Relaxed structures from a DFT study of the aqueous cleavage of the Si-O bond of Si(OH)3-OZr(OH)3 (a cluster model of a silicate of Zr) by water (helped by H3PO4); 3 further explicit waters

They can include metastable forms and fragments. Learned potentials proposed many of the starting structures.

The reactants' complex (17 H, 15 O, 1 P, 1 Si and 1 Zr atoms, singlet), relaxed in B3LYP-D4 in a continuum of water:
35
pbc="F F F"
O 1.666 2.457 1.382
Zr 0.133 1.153 1.576
O -0.843 1.851 3.137
O 1.14 -0.309 3.007
O -0.879 1.897 0.006
Si -1.352 1.782 -1.528
O -2.628 0.789 -1.764
O -1.773 3.288 -2.026
O -0.113 1.164 -2.445
O -1.342 -0.607 1.481
O -1.827 -1.631 -0.893
P -0.624 -2.291 -1.53
O -0.199 -1.481 -2.832
O 0.555 -2.511 -0.619
O -0.996 -3.725 -2.125
O 0.915 -2.807 2.122
O 1.378 -0.182 0.271
O 2.26 1.901 -1.28
H 2.208 2.316 -0.385
H -1.057 1.66 4.059
H 0.82 -0.295 3.922
H -2.459 -0.152 -1.498
H 1.711 -3.353 2.215
H 0.79 1.45 -2.164
H -1.558 -1.021 0.593
H -2.186 -0.462 1.935
H -0.133 -0.489 -2.707
H 2.369 2.626 2.025
H -2.073 3.405 -2.94
H 1.106 -1.268 2.705
H 0.732 -2.781 1.153
H 1.098 -1.074 -0.082
H 1.825 0.317 -0.448
H 3.132 2.118 -1.643
H -1.794 -3.737 -2.681

The products' complex (17 H, 15 O, 1 P, 1 Si and 1 Zr atoms, singlet), relaxed in B3LYP-D4 in a continuum of water:
35
pbc="F F F"
O -0.245 -3.692 1.188
Zr 0.337 -2.024 0.379
O 2.4 -2.96 0.198
O -0.185 -2.358 -1.537
O 1.564 -0.299 -0.376
Si -1.251 0.999 -2.69
O -2.414 1.401 -1.622
O -1.555 1.801 -4.092
O 0.231 1.353 -2.06
O -1.235 -0.555 -3.154
O -2.733 0.254 2.611
P -1.386 0.573 1.787
O -0.234 0.771 2.755
O -1.12 -0.705 0.924
O -1.738 1.755 0.919
O 1.259 -1.357 2.375
O 0.245 3.236 -0.155
O 2 1.679 1.361
H -0.206 -4.518 1.684
H 2.478 -3.926 0.13
H -0.338 -3.242 -1.903
H -2.182 1.491 -0.655
H -1.813 2.733 -4.031
H 0.284 2.138 -1.449
H -0.839 -1.238 -2.541
H 1.105 0.219 -1.09
H 2.209 -1.165 2.411
H -0.523 2.821 0.32
H 3.046 -2.578 -0.419
H 0.778 -0.531 2.684
H -2.636 -0.468 3.255
H 0.015 4.165 -0.3
H 1.816 0.398 0.302
H 1.6 2.396 0.824
H 1.266 1.434 1.97

An intermediate (17 H, 15 O, 1 P, 1 Si and 1 Zr atoms, singlet), relaxed in B3LYP-D4 in a continuum of water:
35
pbc="F F F"
O 1.12 2.288 1.347
Zr -0.088 0.812 2.117
O -1.704 1.937 2.31
O 0.507 0.747 3.999
O -0.82 0.494 -0.127
Si -0.622 1.231 -1.636
O -1.842 2.15 -2.295
O 0.957 1.311 -2.197
O -0.182 2.84 -0.726
O -1.192 -1.138 2.404
O -0.758 -4.532 -0.553
P -0.329 -2.99 -0.467
O -1.478 -2.135 0.038
O 0.921 -2.966 0.362
O -0.046 -2.587 -1.976
O 2.987 0.872 -0.322
O 1.499 -0.593 1.371
O -1.03 -0.239 -2.478
H 2.022 2.078 1.045
H -2.419 2.198 1.715
H 1.252 0.32 4.442
H -2.472 1.663 -2.846
H 2.35 1.066 -1.048
H -0.954 3.369 -0.465
H -1.359 -1.651 1.549
H -0.818 -1.762 3.046
H -1.556 -4.697 -1.084
H 0.406 2.718 0.123
H 1.173 0.582 -2.799
H 3.801 0.571 -0.751
H -1.145 -0.445 -0.188
H 1.276 -1.503 1.012
H 2.131 -0.177 0.727
H -1.173 -0.16 -3.433
H -0.413 -1.671 -2.214

An intermediate (17 H, 15 O, 1 P, 1 Si and 1 Zr atoms, singlet), relaxed in B3LYP-D4 in a continuum of water:
35
pbc="F F F"
O 1.121 2.242 1.281
Zr -0.168 0.684 2.118
O -1.657 1.948 2.342
O 0.525 0.656 3.947
O -0.835 0.486 -0.105
Si -0.625 1.256 -1.629
O -1.943 1.959 -2.399
O 0.95 1.236 -2.252
O -0.253 2.752 -0.748
O -1.304 -1.192 2.338
O -0.753 -4.564 -0.649
P -0.337 -3.021 -0.505
O -1.505 -2.195 0.008
O 0.891 -3.021 0.361
O -0.02 -2.562 -1.985
O 2.873 0.897 -0.314
O 1.464 -0.672 1.369
O -0.972 -0.254 -2.496
H 1.981 1.936 0.907
H -2.284 2.375 1.742
H 1.242 0.22 4.429
H -2.138 2.857 -2.096
H 2.286 1.035 -1.099
H 0.1 3.458 -1.307
H -1.436 -1.714 1.467
H -1.034 -1.82 3.027
H -1.541 -4.717 -1.199
H 0.608 2.594 0.45
H 1.083 0.541 -2.914
H 3.785 0.872 -0.64
H -1.15 -0.445 -0.22
H 1.244 -1.585 1.005
H 2.093 -0.254 0.728
H -1.9 -0.357 -2.748
H -0.39 -1.629 -2.214
